Relaxed structures: CsInOS

In CsInOS, every In atom was replaced by Al, Sc, Ga or Y. Each began in the structure of CsInOS, and the atoms and the lattice relaxed within its symmetry.

CsGaOS (Pmm2), held on the lattice of CsInOS, relaxed in PBE (Quantum ESPRESSO):
{"group": "Pmm2", "cell": {"a": 3.661, "b": 4.146, "c": 7.341}, "sites": [["Cs", "1d", 0.5, 0.5, 0.5641], ["Ga", "1a", 0, 0, 0.9766], ["O", "1c", 0.5, 0, 0.8484], ["S", "1b", 0, 0.5, 0.1408]]}
